Relaxed point defects in K2TiO3 (Cmce)

Each is one defect in a periodic cell, named by the atoms that it adds and removes. Nearby atoms may have rearranged, and its site needn't be the most stable one. Unless it was free, the lattice is the bulk crystal's, which may come from another functional.

One interstitial He atom (HeK8O12Ti4), relaxed in r2SCAN with the lattice free:
25
Lattice="-5.8889 -0.0005 0.0337 -2.944 5.7724 0.0176 -11.7041 11.5426 -12.7834" pbc="T T T"
O -14.743 13.415 -12.036
K -17.57 13.05 -11.787
O -11.567 10.432 -11.2
K -14.54 10.833 -11.121
Ti -14.64 14.528 -10.662
He -16.149 11.981 -9.556
O -13.201 14.024 -9.569
O -16.145 14.433 -9.551
Ti -8.819 8.756 -8.493
K -11.864 10.834 -8.019
O -14.837 10.433 -7.94
K -11.778 7.279 -7.335
O -8.717 7.645 -7.119
O -11.807 9.604 -5.65
K -8.802 10.013 -5.371
O -5.756 6.847 -4.674
K -8.783 6.394 -4.65
Ti -11.744 8.563 -4.229
O -4.406 3.081 -3.196
O -7.351 3.303 -3.177
Ti -5.901 2.791 -2.11
K -5.916 6.396 -1.704
O -8.942 6.848 -1.681
K -2.953 4.241 -1.002
O -5.835 3.833 -0.689
